Relaxed surfaces of Al2InO6Sc (P21/m)

Miller indices refer to the conventional cell with roughly a = 12.7 Å, b = 3.1 Å, c = 5.9 Å, beta = 101.5°. A slab's termination, or an adsorbate's site, needn't be the most stable one. Unless it was free, the lattice is the bulk crystal's, which may come from another functional.

A (100) slab (4 Al, 2 In, 12 O and 2 Sc atoms), relaxed in r2SCAN:
20
Lattice="3.1373 0 0 0 5.8795 0 0 0 25.3379" pbc="T T F"
O 0.784 2.423 7.519
O 0.784 5.223 7.551
In 2.353 3.819 7.785
Al 0.784 0.891 8.408
O 2.353 0.91 9.311
O 2.353 3.788 9.926
Al 0.784 3.846 10.791
Sc 2.353 0.861 11.441
O 0.784 5.435 11.533
O 0.784 2.329 11.714
O 2.353 1.022 13.623
O 2.353 3.795 13.805
Sc 0.784 2.489 13.897
Al 2.353 5.384 14.547
O 0.784 5.441 15.412
O 0.784 2.441 16.027
Al 2.353 2.459 16.93
In 0.784 5.411 17.553
O 2.353 0.927 17.819
O 2.353 4.007 17.787
